Relaxed structures from a DFT study of these cases:
- bis(ethylcyclopentadienyl)ruthenium adsorbed on a full inhibitor layer of pyridine (bound by pyridine + H* → C5H6N*; 1.4 per nm²) on amorphous TiO2 with 4.1 OH per nm²
- the reaction O-H* + Ru(EtCp)2 → O-Ru(EtCp)* + EtCpH (Ru(EtCp)2 = bis(ethylcyclopentadienyl)ruthenium) at a full inhibitor layer of pyridine (bound by pyridine + H* → C5H6N*; 1.4 per nm²) on amorphous TiO2 with 4.1 OH per nm²
- the reaction [C5H5N]H* + Ru(EtCp)2 → [C5H5N]Ru(EtCp)* + EtCpH (Ru(EtCp)2 = bis(ethylcyclopentadienyl)ruthenium) at a full inhibitor layer of pyridine (bound by pyridine + H* → C5H6N*; 1.4 per nm²) on amorphous TiO2 with 4.1 OH per nm²
- bis(ethylcyclopentadienyl)ruthenium adsorbed on a full inhibitor layer of pyridine (bound by pyridine + H* → C5H6N*; 1.4 per nm²), less one molecule per cell, on amorphous TiO2 with 4.1 OH per nm²
- the reaction O-H* + Ru(EtCp)2 → O-Ru(EtCp)* + EtCpH (Ru(EtCp)2 = bis(ethylcyclopentadienyl)ruthenium) at a full inhibitor layer of pyridine (bound by pyridine + H* → C5H6N*; 1.4 per nm²), less one molecule per cell, on amorphous TiO2 with 4.1 OH per nm²
- the reaction [C5H5N]H* + Ru(EtCp)2 → [C5H5N]Ru(EtCp)* + EtCpH (Ru(EtCp)2 = bis(ethylcyclopentadienyl)ruthenium) at a full inhibitor layer of pyridine (bound by pyridine + H* → C5H6N*; 1.4 per nm²), less one molecule per cell, on amorphous TiO2 with 4.1 OH per nm²

They can include metastable forms and reference structures, such as a clean host or a free molecule. Learned potentials proposed many of the starting structures, and made any amorphous part.

A slab (C10H16N2O75Ti36), relaxed in r2SCAN+rVV10 with the first 47 atoms held:
139
Lattice="13 0 0 -6.5 11.2583 0 0 0 27.5" pbc="T T F"
O 7.145 3.862 6
O -3.152 5.491 6.403
O 4.19 3.112 6.476
O 3.922 0.177 6.751
Ti 8.773 4.061 6.781
O -2.293 8.465 6.923
O 9.6 2.466 7.042
Ti 5.65 3.967 7.069
Ti -2.344 6.75 7.476
Ti 3.905 1.723 7.724
O 5.365 5.664 7.66
Ti -2.189 10.043 7.885
O -0.652 6.258 7.987
Ti 9.406 1.253 8.396
O 8.118 4.448 8.43
O 4.618 8.38 8.356
O 4.009 11.092 8.418
O 5.609 2.754 8.466
O 7.615 0.843 8.588
O 2.293 1.978 8.579
O -0.467 9.516 8.633
O -3.709 9.711 8.83
Ti 5.281 6.845 9.042
O 4.681 0.531 9.054
O -3.212 6.684 9.059
O 7.301 7.459 9.077
O 1.489 4.777 9.332
O 6.505 10.214 9.357
Ti 4.756 9.804 9.48
Ti 6.247 1.338 9.596
Ti 8.244 5.801 9.605
Ti 0.101 5.889 9.558
Ti -5.105 9.102 9.731
O 9.809 2.031 9.945
O 3.756 6.204 9.909
Ti 1.299 1.832 10.098
Ti 0.307 9.35 10.187
O 2.165 9.78 10.227
O -0.526 1.768 10.281
O 6.402 5.481 10.282
O 0.693 7.411 10.531
Ti 2.87 4.807 10.566
O -1.097 5.112 10.661
O 4.293 3.589 10.766
O 5.373 8.192 10.752
O -0.17 11.157 10.923
O 1.778 0.325 10.963
O 6.784 2.579 11.073
Ti 10.991 1.429 11.207
O 8.894 5.061 11.163
O 1.798 3.081 11.332
O -1.367 8.992 11.338
O 4.392 10.726 11.269
Ti 5.808 4.262 11.444
O -4.413 8.752 11.431
Ti -2.452 4.961 11.831
Ti 2.68 10.118 11.967
O 10.677 3.083 12.13
O 1.995 5.455 12.128
O 8.778 0.732 12.154
Ti 1.516 7.265 12.32
Ti -2.876 8.588 12.322
O 4.704 5.589 12.395
Ti 5.077 7.516 12.371
O 3.138 8.125 12.369
O 0.941 9.384 12.427
O -2.44 6.789 12.521
Ti -0.721 10.416 12.639
Ti 2.161 0.093 12.722
Ti 7.483 1.859 12.67
O -2.689 10.574 12.794
O 6.831 6.988 12.965
O 11.864 1.245 13.086
Ti 1.856 3.463 13.191
O 6.353 3.895 13.33
O 6.279 0.769 13.468
O 2.181 1.678 13.53
O 5.45 8.904 13.578
O -5.577 10.341 13.591
O -2.224 4.765 13.78
O 0.598 6.983 13.83
Ti -1.462 2.996 13.868
O 0.266 3.601 13.992
Ti 7.308 8.352 14.007
O 3.438 10.454 13.977
Ti 5.44 10.824 13.951
O 8.415 2.615 14.14
O -3.758 8.211 14.059
Ti 4.773 4.934 14.206
O -1.028 9.282 14.156
O 3.255 3.992 14.271
Ti -2.934 6.439 14.396
O 4.341 6.642 14.724
H 7.198 0.384 14.913
Ti 7.496 4.16 15.047
O 8.519 5.621 15.022
Ti -0.16 8.064 15.105
O 10.802 2.54 15.447
O -1.669 6.896 15.526
O 1.429 8.96 15.528
O 7.88 0.376 15.614
H 3.867 1.533 15.579
Ti 2.787 10.105 15.631
O 5.652 11.155 15.569
O 5.868 4.608 15.709
O 6.808 8.004 15.714
Ti 9.096 1.917 15.807
H 1.436 0.993 15.857
C 3.549 0.619 16.064
Ti 5.053 7.604 16.108
C 2.199 0.319 16.227
H -0.95 11.094 16.401
O 3.983 8.98 16.495
C -2.021 10.957 16.494
O 8.178 3.223 16.559
H 10.875 0.346 16.693
O 9.897 0.401 16.818
C -4.69 10.383 16.819
H -1.275 4.736 16.947
H -5.737 10.138 16.911
N -2.423 9.798 17.037
H -0.166 2.49 17.099
C -0.231 4.615 17.202
O -0.346 8.216 17.183
H -1.657 9.084 17.244
C -3.715 9.483 17.193
C 0.402 3.392 17.292
H 5.494 5.698 17.329
N 0.464 5.74 17.416
H -0.012 6.702 17.373
H 0.41 8.742 17.464
C 1.757 3.365 17.6
O 5.029 6.517 17.578
H -3.931 8.501 17.589
H 2.273 2.419 17.692
C 1.781 5.741 17.67
C 2.463 4.549 17.771
H 2.259 6.707 17.78
H 3.524 4.57 17.97

A slab (C24H34N2O75RuTi36), relaxed in r2SCAN+rVV10 with the first 47 atoms held:
172
Lattice="13 0 0 -6.5 11.2583 0 0 0 30" pbc="T T F"
O 7.145 3.862 6
O -3.152 5.491 6.403
O 4.19 3.112 6.476
O 3.922 0.177 6.751
Ti 8.773 4.061 6.781
O -2.293 8.465 6.923
O 9.6 2.466 7.042
Ti 5.65 3.967 7.069
Ti -2.344 6.75 7.475
Ti 3.905 1.723 7.724
O 5.365 5.664 7.66
Ti -2.189 10.043 7.885
O -0.652 6.258 7.987
Ti 9.406 1.253 8.396
O 8.118 4.448 8.43
O 4.618 8.38 8.356
O 4.009 11.092 8.418
O 5.609 2.754 8.466
O 7.615 0.843 8.588
O 2.293 1.978 8.579
O -0.467 9.516 8.633
O -3.709 9.711 8.83
Ti 5.281 6.845 9.042
O 4.681 0.531 9.054
O -3.212 6.684 9.059
O 7.301 7.459 9.077
O 1.489 4.777 9.332
O 6.505 10.214 9.357
Ti 4.756 9.804 9.48
Ti 6.247 1.338 9.596
Ti 8.244 5.801 9.605
Ti 0.101 5.889 9.558
Ti -5.105 9.102 9.731
O 9.809 2.031 9.945
O 3.756 6.204 9.909
Ti 1.299 1.832 10.098
Ti 0.307 9.35 10.187
O 2.165 9.78 10.227
O -0.526 1.768 10.281
O 6.402 5.481 10.282
O 0.693 7.411 10.531
Ti 2.87 4.807 10.566
O -1.097 5.112 10.661
O 4.293 3.589 10.766
O 5.373 8.192 10.752
O -0.17 11.157 10.923
O 1.778 0.325 10.963
O 6.781 2.572 11.087
Ti 10.989 1.436 11.215
O 8.896 5.06 11.164
O 1.808 3.071 11.341
O -1.394 9.005 11.264
O 4.388 10.723 11.282
Ti 5.807 4.258 11.435
O -4.378 8.794 11.431
Ti -2.454 4.974 11.84
Ti 2.67 10.134 11.958
O 8.778 0.756 12.147
O 10.693 3.094 12.125
O 1.99 5.476 12.102
Ti 1.533 7.265 12.289
O 3.132 8.138 12.34
Ti -2.823 8.601 12.337
O 4.699 5.589 12.372
Ti 5.06 7.503 12.365
O 0.935 9.374 12.416
O -2.444 6.788 12.537
Ti -0.72 10.392 12.639
Ti 2.12 0.056 12.719
Ti 7.474 1.855 12.686
O -2.701 10.616 12.791
O 6.809 7.02 12.934
O 11.809 1.224 13.123
Ti 1.838 3.382 13.2
O 6.336 3.901 13.329
O 6.291 0.731 13.488
O 2.105 1.615 13.579
O -5.658 10.309 13.562
O 5.346 8.858 13.676
O -2.277 4.767 13.802
O 0.655 6.955 13.847
Ti -1.479 3.001 13.872
O 0.234 3.624 13.947
O -1.16 9.052 13.914
Ti 7.287 8.369 14.004
O 3.334 10.464 14.002
Ti 5.368 10.789 13.985
O -3.807 8.205 14.063
O 8.397 2.648 14.15
O 3.261 3.95 14.206
Ti 4.756 4.906 14.181
Ti -2.968 6.454 14.411
O 4.284 6.612 14.676
H 7.121 0.497 14.964
O 8.456 5.678 15.019
Ti 7.473 4.189 15.051
Ti -0.188 7.96 15.053
H -2.85 10.376 15.059
O 10.795 2.527 15.451
O 1.073 9.229 15.521
O -1.745 6.966 15.577
Ti 2.596 10.177 15.632
O 5.589 11.048 15.616
O 7.81 0.518 15.66
O 5.831 4.6 15.708
O 6.765 8.067 15.712
Ti 9.086 1.977 15.83
Ti 4.951 7.723 15.949
H 5.348 0.626 16.11
C -2.75 10.446 16.132
O 3.705 8.935 16.442
H -4.338 9.033 16.518
O 8.189 3.311 16.573
C 4.702 0.006 16.717
H 10.81 0.295 16.665
O 9.839 0.405 16.815
O 0.509 7.219 16.939
C -3.575 9.677 16.935
H 2.076 1.039 17.033
H -0.33 1.665 16.97
C 1.779 2.076 17.14
C 0.434 2.417 17.115
H -0.943 4.076 17.128
H 5.398 5.773 17.116
H 0.649 6.194 17.114
H 1.364 7.645 17.082
H 3.794 2.863 17.234
C 2.733 3.079 17.249
C 0.092 3.757 17.191
H 8.083 6.839 17.214
C 2.302 4.394 17.323
N 1.007 4.724 17.296
H 3.011 5.216 17.384
O 4.995 6.614 17.412
H 6.432 10.533 17.738
H -2.42 7.529 17.993
C 4.803 0.019 18.102
C 8.467 6.942 18.221
N -3.492 9.704 18.276
H -2.671 5.885 18.542
H 5.538 0.633 18.606
C -3.073 6.909 18.604
C 6.52 10.225 18.773
C -2.561 10.491 18.843
H 5.181 8.443 18.867
H 6.677 6.304 19.375
C 7.705 6.638 19.368
C 5.843 9.132 19.369
Ru -4.996 8.761 19.459
H 1.472 0.43 19.658
C -5.676 10.836 19.805
H -2.534 10.487 19.924
H -0.635 6.329 19.967
C -3.215 7.359 20.047
C 8.528 6.924 20.512
H -1.528 8.575 20.504
C 6.247 9.058 20.738
C -2.043 7.695 20.906
C -1.034 6.541 20.961
C -5.85 10.137 21.026
H -1.501 5.63 21.34
H 8.23 6.842 21.548
H 5.91 8.323 21.456
H -0.196 6.794 21.612
H 2.645 0.712 21.757
H -2.382 7.95 21.915
H -3.192 10.348 21.996
C -5.313 10.481 22.378
C -3.912 11.075 22.378
H -6.009 11.188 22.848
H -5.334 9.582 23.001
H 2.892 0.095 23.388

A slab (C17H24N2O75RuTi36), relaxed in r2SCAN+rVV10 with the first 47 atoms held:
155
Lattice="13 0 0 -6.5 11.2583 0 0 0 30" pbc="T T F"
O 7.145 3.862 6
O -3.152 5.491 6.403
O 4.19 3.112 6.476
O 3.922 0.177 6.751
Ti 8.773 4.061 6.781
O -2.293 8.465 6.923
O 9.6 2.466 7.042
Ti 5.65 3.967 7.07
Ti -2.344 6.75 7.475
Ti 3.905 1.723 7.724
O 5.365 5.664 7.66
Ti -2.189 10.043 7.885
O -0.652 6.258 7.987
Ti 9.406 1.253 8.396
O 8.118 4.448 8.43
O 4.618 8.38 8.356
O 4.009 11.092 8.418
O 5.609 2.754 8.466
O 7.615 0.843 8.588
O 2.293 1.978 8.579
O -0.467 9.516 8.633
O -3.709 9.711 8.83
Ti 5.281 6.845 9.042
O 4.681 0.531 9.054
O -3.212 6.684 9.059
O 7.301 7.459 9.077
O 1.489 4.777 9.332
O 6.505 10.214 9.357
Ti 4.756 9.804 9.48
Ti 6.247 1.338 9.596
Ti 8.244 5.801 9.605
Ti 0.101 5.889 9.558
Ti -5.105 9.102 9.731
O 9.809 2.031 9.945
O 3.756 6.204 9.909
Ti 1.299 1.832 10.098
Ti 0.307 9.35 10.187
O 2.165 9.78 10.227
O -0.526 1.768 10.281
O 6.402 5.481 10.282
O 0.693 7.411 10.531
Ti 2.87 4.807 10.566
O -1.097 5.112 10.661
O 4.293 3.589 10.766
O 5.373 8.192 10.752
O -0.17 11.157 10.923
O 1.778 0.325 10.963
O 6.783 2.568 11.091
Ti 10.99 1.437 11.212
O 8.898 5.038 11.156
O -1.408 9 11.228
O 1.799 3.09 11.327
O 4.38 10.733 11.273
Ti 5.81 4.256 11.436
O -4.382 8.812 11.434
Ti -2.457 4.971 11.842
Ti 2.672 10.134 11.95
O 10.718 3.085 12.131
O 1.997 5.471 12.112
O 8.779 0.752 12.16
Ti 1.531 7.275 12.283
Ti -2.807 8.609 12.334
O 4.708 5.592 12.371
Ti 5.065 7.518 12.366
O 3.135 8.144 12.355
O 0.927 9.369 12.402
O -2.479 6.779 12.535
Ti -0.727 10.412 12.635
Ti 2.142 0.084 12.719
Ti 7.48 1.862 12.693
O -2.681 10.658 12.747
O 6.807 7.033 13.002
O 11.824 1.206 13.165
Ti 1.842 3.458 13.186
O 6.349 3.909 13.33
O 6.3 0.739 13.49
O 2.131 1.682 13.518
O 5.399 8.966 13.52
O -5.622 10.35 13.605
O -2.307 4.756 13.813
O 0.639 6.952 13.82
O -1.259 9.002 13.816
Ti -1.471 3.009 13.881
O 0.238 3.636 13.958
Ti 7.274 8.394 14.045
O 3.369 10.48 14.03
Ti 5.386 10.784 14.017
O -3.845 8.199 14.072
O 8.423 2.654 14.155
O 3.246 4.024 14.24
Ti 4.771 4.947 14.183
Ti -2.998 6.459 14.414
O 4.419 6.698 14.656
H 7.076 0.56 15.034
O 8.426 5.696 15.038
Ti -0.237 7.983 14.988
Ti 7.479 4.189 15.059
O 0.924 9.382 15.303
O 10.852 2.493 15.47
H 3.727 1.663 15.65
O -1.748 6.953 15.563
Ti 2.503 10.18 15.593
O 7.787 0.57 15.707
O 5.825 4.555 15.708
O 5.695 10.838 15.717
H 1.417 0.767 15.792
Ti 9.112 1.989 15.827
O 6.619 8.153 15.781
C 3.561 0.668 16.044
C 2.265 0.177 16.109
Ti 4.807 7.678 16.155
O 3.353 8.764 16.426
H 5.619 0.243 16.522
C -1.899 11.135 16.506
H 10.822 0.252 16.636
O 8.239 3.328 16.573
N -4.517 10.216 16.587
O 9.853 0.369 16.763
H -0.853 4.207 16.806
O 0.599 7.391 16.806
H 1.496 7.76 16.852
C -3.496 9.413 16.942
C -2.184 9.846 16.94
H 5.192 5.533 16.991
H 0.656 6.369 17.101
C 0.093 3.967 17.277
H -3.764 8.412 17.255
H -1.405 9.178 17.291
Ru 6.553 9.674 17.317
H -0.25 1.855 17.374
O 4.794 6.347 17.383
N 0.916 4.989 17.514
C 0.431 2.666 17.608
C 2.108 4.766 18.074
C 1.663 2.434 18.209
H 2.754 5.627 18.203
H 7.212 6.572 18.198
C 2.523 3.498 18.438
H 1.962 1.428 18.474
H 4.25 10.718 18.733
H 4.511 8.067 18.776
H 3.5 3.353 18.879
C 5.319 8.773 18.867
C 5.174 10.184 18.897
C 6.714 8.444 19.083
C 7.327 7.081 19.159
C 6.453 10.771 19.159
H 0.147 0.559 19.323
H 8.401 7.19 19.333
C 7.383 9.687 19.282
H -4.552 9.785 19.444
H 5.639 6.072 20.057
H 7.179 5.244 20.297
C 6.701 6.223 20.257
H 6.801 6.696 21.235

A slab (C19H29NO75RuTi36), relaxed in r2SCAN+rVV10 with the first 47 atoms held:
161
Lattice="13 0 0 -6.5 11.2583 0 0 0 30" pbc="T T F"
O 7.145 3.862 6
O -3.152 5.491 6.403
O 4.19 3.112 6.476
O 3.922 0.177 6.751
Ti 8.773 4.061 6.781
O -2.293 8.465 6.923
O 9.6 2.466 7.042
Ti 5.65 3.967 7.07
Ti -2.344 6.75 7.475
Ti 3.905 1.723 7.724
O 5.365 5.664 7.66
Ti -2.189 10.043 7.885
O -0.652 6.258 7.987
Ti 9.406 1.253 8.396
O 8.118 4.448 8.43
O 4.618 8.38 8.356
O 4.009 11.092 8.418
O 5.609 2.754 8.466
O 7.615 0.843 8.588
O 2.293 1.978 8.579
O -0.467 9.516 8.633
O -3.709 9.711 8.83
Ti 5.281 6.845 9.042
O 4.681 0.531 9.054
O -3.212 6.684 9.059
O 7.301 7.459 9.077
O 1.489 4.777 9.332
O 6.505 10.214 9.357
Ti 4.756 9.804 9.48
Ti 6.247 1.338 9.596
Ti 8.244 5.801 9.605
Ti 0.101 5.889 9.558
Ti -5.105 9.102 9.731
O 9.809 2.031 9.945
O 3.756 6.204 9.909
Ti 1.299 1.832 10.098
Ti 0.307 9.35 10.187
O 2.165 9.78 10.227
O -0.526 1.768 10.281
O 6.402 5.481 10.282
O 0.693 7.411 10.531
Ti 2.87 4.807 10.566
O -1.097 5.112 10.661
O 4.293 3.589 10.766
O 5.373 8.192 10.752
O -0.17 11.157 10.923
O 1.778 0.325 10.963
O 6.783 2.579 11.062
Ti 10.992 1.426 11.205
O 8.89 5.042 11.155
O 1.805 3.079 11.347
O -1.361 8.975 11.345
O 4.387 10.725 11.268
Ti 5.81 4.261 11.444
O -4.422 8.729 11.426
Ti -2.459 4.942 11.826
Ti 2.676 10.147 11.97
O 10.665 3.06 12.142
O 1.963 5.511 12.109
O 8.765 0.726 12.151
Ti 1.526 7.304 12.289
Ti -2.881 8.568 12.309
O 4.7 5.58 12.383
Ti 5.101 7.502 12.371
O 3.137 8.115 12.355
O 0.939 9.349 12.437
O -2.455 6.768 12.51
Ti 2.167 0.095 12.726
Ti 7.458 1.866 12.673
Ti -0.733 10.415 12.65
O -2.701 10.562 12.759
O 6.838 6.964 12.969
O 11.92 1.233 13.068
Ti 1.881 3.409 13.211
O 6.37 3.887 13.316
O 6.249 0.787 13.447
O 5.483 8.92 13.524
O 2.193 1.655 13.596
O -5.546 10.334 13.602
O -2.183 4.758 13.764
Ti -1.444 2.981 13.864
H 0.173 5.991 13.924
O 0.484 6.909 13.851
Ti 5.447 10.816 13.941
O 0.279 3.657 13.978
Ti 7.323 8.34 14.005
O 3.472 10.46 13.969
O 8.407 2.585 14.139
O -3.74 8.2 14.059
O 3.258 4.034 14.237
Ti 4.801 4.941 14.207
O -1.034 9.379 14.189
Ti -2.919 6.423 14.405
O 4.417 6.66 14.705
H 7.136 0.335 14.964
O 8.546 5.579 15.034
Ti 7.513 4.125 15.059
Ti -0.284 8.249 15.332
O 10.802 2.474 15.401
O 1.511 8.795 15.354
O -1.616 6.858 15.478
O 7.88 0.306 15.594
Ti 2.758 10.027 15.602
O 5.76 11.13 15.563
O 5.88 4.574 15.703
O 6.83 8.027 15.704
Ti 9.095 1.851 15.797
Ti 5.084 7.589 16.146
H -3.733 9.911 16.077
H -5.731 11.246 16.088
C -3.656 10.959 16.337
N 1.704 0.406 16.369
O 4.028 8.991 16.446
H -0.456 4.553 16.453
C 4.045 0.326 16.613
H 0.702 2.184 16.621
O 8.182 3.162 16.556
H -1.546 10.997 16.602
H 10.872 0.293 16.724
C 1.676 1.714 16.653
O 9.895 0.345 16.787
C 4.043 1.685 16.914
C 2.844 2.389 16.943
O -0.674 8.866 17.002
H 4.977 2.198 17.115
H 1.043 6.723 17.093
H 2.803 3.446 17.167
C -0.029 4.772 17.42
H 5.433 5.668 17.463
O 5.011 6.529 17.611
H -2.915 7.777 17.624
H -0.812 8.169 17.674
H 9.265 5.22 17.802
C 0.716 5.941 17.766
H 2.267 8.294 18.33
C -2.835 7.15 18.5
C -0.126 3.96 18.593
C -3.281 5.8 18.592
H -0.646 3.017 18.671
Ru -1.133 5.831 18.973
C 1.08 5.871 19.149
H -1.381 9.432 19.33
C 1.93 8.249 19.367
H 0.921 8.662 19.416
C 0.553 4.64 19.654
H 2.995 6.446 19.826
C -2.292 7.549 19.767
H -3.811 9.849 19.779
C -3.019 5.349 19.922
C 1.966 6.82 19.892
H 2.594 8.891 19.949
C -1.881 8.932 20.163
H 9.763 4.366 20.31
C -2.41 6.423 20.641
C -3.09 9.766 20.595
H 0.656 4.288 20.67
H -2.786 10.774 20.886
H 1.694 6.798 20.952
H -1.155 8.875 20.98
H -3.603 9.306 21.442
H -2.096 6.399 21.674

A slab (C19H29NO75RuTi36), relaxed in r2SCAN+rVV10 with the first 47 atoms held:
161
Lattice="13 0 0 -6.5 11.2583 0 0 0 30" pbc="T T F"
O 7.145 3.862 6
O -3.152 5.491 6.403
O 4.19 3.112 6.476
O 3.922 0.177 6.751
Ti 8.773 4.061 6.781
O -2.293 8.465 6.923
O 9.6 2.466 7.042
Ti 5.65 3.967 7.069
Ti -2.344 6.75 7.475
Ti 3.905 1.723 7.724
O 5.365 5.664 7.66
Ti -2.189 10.043 7.885
O -0.652 6.258 7.987
Ti 9.406 1.253 8.396
O 8.118 4.448 8.43
O 4.618 8.38 8.356
O 4.009 11.092 8.418
O 5.609 2.754 8.466
O 7.615 0.843 8.588
O 2.293 1.978 8.579
O -0.467 9.516 8.633
O -3.709 9.711 8.83
Ti 5.281 6.845 9.042
O 4.681 0.531 9.054
O -3.212 6.684 9.059
O 7.301 7.459 9.077
O 1.489 4.777 9.332
O 6.505 10.214 9.357
Ti 4.756 9.804 9.48
Ti 6.247 1.338 9.596
Ti 8.244 5.801 9.605
Ti 0.101 5.889 9.558
Ti -5.105 9.102 9.731
O 9.809 2.031 9.945
O 3.756 6.204 9.909
Ti 1.299 1.832 10.098
Ti 0.307 9.35 10.187
O 2.165 9.78 10.227
O -0.526 1.768 10.281
O 6.402 5.481 10.282
O 0.693 7.411 10.531
Ti 2.87 4.807 10.566
O -1.097 5.112 10.661
O 4.293 3.589 10.766
O 5.373 8.192 10.752
O -0.17 11.157 10.923
O 1.778 0.325 10.963
O 6.776 2.571 11.073
Ti 10.992 1.427 11.205
O 8.888 5.046 11.158
O 1.804 3.081 11.343
O -1.381 8.988 11.294
O 4.385 10.723 11.274
Ti 5.809 4.262 11.446
O -4.391 8.75 11.43
Ti -2.461 4.954 11.829
Ti 2.672 10.136 11.969
O 8.759 0.727 12.149
O 10.674 3.068 12.132
O 1.957 5.506 12.109
Ti 1.508 7.296 12.3
Ti -2.847 8.576 12.334
O 4.689 5.574 12.389
Ti 5.089 7.497 12.365
O 3.121 8.108 12.358
O 0.928 9.349 12.429
O -2.445 6.77 12.524
Ti -0.739 10.417 12.621
Ti 2.153 0.091 12.723
Ti 7.455 1.852 12.681
O -2.695 10.605 12.751
O 6.821 6.968 12.961
O 11.907 1.233 13.073
Ti 1.869 3.411 13.207
O 6.36 3.883 13.319
O 6.259 0.749 13.47
O 5.447 8.911 13.524
O 2.159 1.656 13.588
O -5.575 10.332 13.589
O -2.223 4.749 13.772
Ti -1.45 2.987 13.856
O 0.492 6.889 13.871
Ti 5.411 10.802 13.931
O 0.27 3.678 13.978
H 0.226 5.96 13.974
Ti 7.316 8.352 13.989
O -1.146 9.182 14.015
O 3.433 10.453 13.97
O 8.395 2.581 14.145
O -3.766 8.188 14.065
O 3.248 4.031 14.237
Ti 4.795 4.93 14.21
Ti -2.94 6.419 14.421
O 4.413 6.64 14.737
H 7.124 0.363 14.976
O 8.51 5.592 15.027
Ti 7.506 4.119 15.067
Ti -0.375 8.248 15.316
O 1.388 8.886 15.338
O 10.803 2.452 15.386
O -1.654 6.821 15.533
O 7.859 0.338 15.617
Ti 2.705 10.038 15.603
O 5.696 11.072 15.566
O 5.863 4.532 15.713
O 6.814 8.09 15.694
Ti 9.095 1.855 15.808
H -3.673 9.926 16.014
Ti 5.076 7.628 16.136
H -5.771 11.112 16.119
C -3.671 10.986 16.238
N 1.639 0.336 16.348
H -1.563 11.21 16.327
C 3.988 0.464 16.395
H 2.165 6.272 16.409
O 3.916 8.948 16.47
C 1.52 1.645 16.612
O 8.199 3.178 16.563
H 10.851 0.269 16.722
C 3.893 1.825 16.658
H 0.505 2.018 16.659
H 0.255 4.384 16.652
O 9.876 0.338 16.797
C 2.643 2.424 16.778
H 4.791 2.425 16.757
O -0.951 9.117 16.822
H 2.53 3.478 16.999
C 1.371 6.259 17.143
C 0.374 5.243 17.297
H 5.537 5.691 17.362
H -1.553 3.107 17.569
O 5.141 6.551 17.584
H -0.946 8.645 17.662
C 1.142 7.252 18.149
H -2.575 5.269 18.202
H 1.736 8.141 18.303
C -0.494 5.603 18.374
C -1.659 3.371 18.622
H 4.107 3.994 18.698
C -1.736 4.883 18.795
C -0.011 6.846 18.902
H 10.434 2.889 18.99
Ru 1.558 5.378 19.142
H -0.802 2.963 19.162
C 3.417 4.28 19.478
H 2.034 2.52 19.646
H -0.44 7.377 19.742
H -1.956 5.133 19.837
C 2.323 3.508 19.977
H 4.155 6.311 20.025
C 3.457 5.508 20.2
C 1.677 4.251 21.017
C 2.388 5.49 21.146
H -0.11 3.137 21.274
H -0.625 5.59 21.752
H 2.145 6.286 21.833
C 0.546 3.774 21.873
C -0.262 4.896 22.513
H 0.955 3.129 22.661
H -1.121 4.498 23.054
H 0.341 5.465 23.223
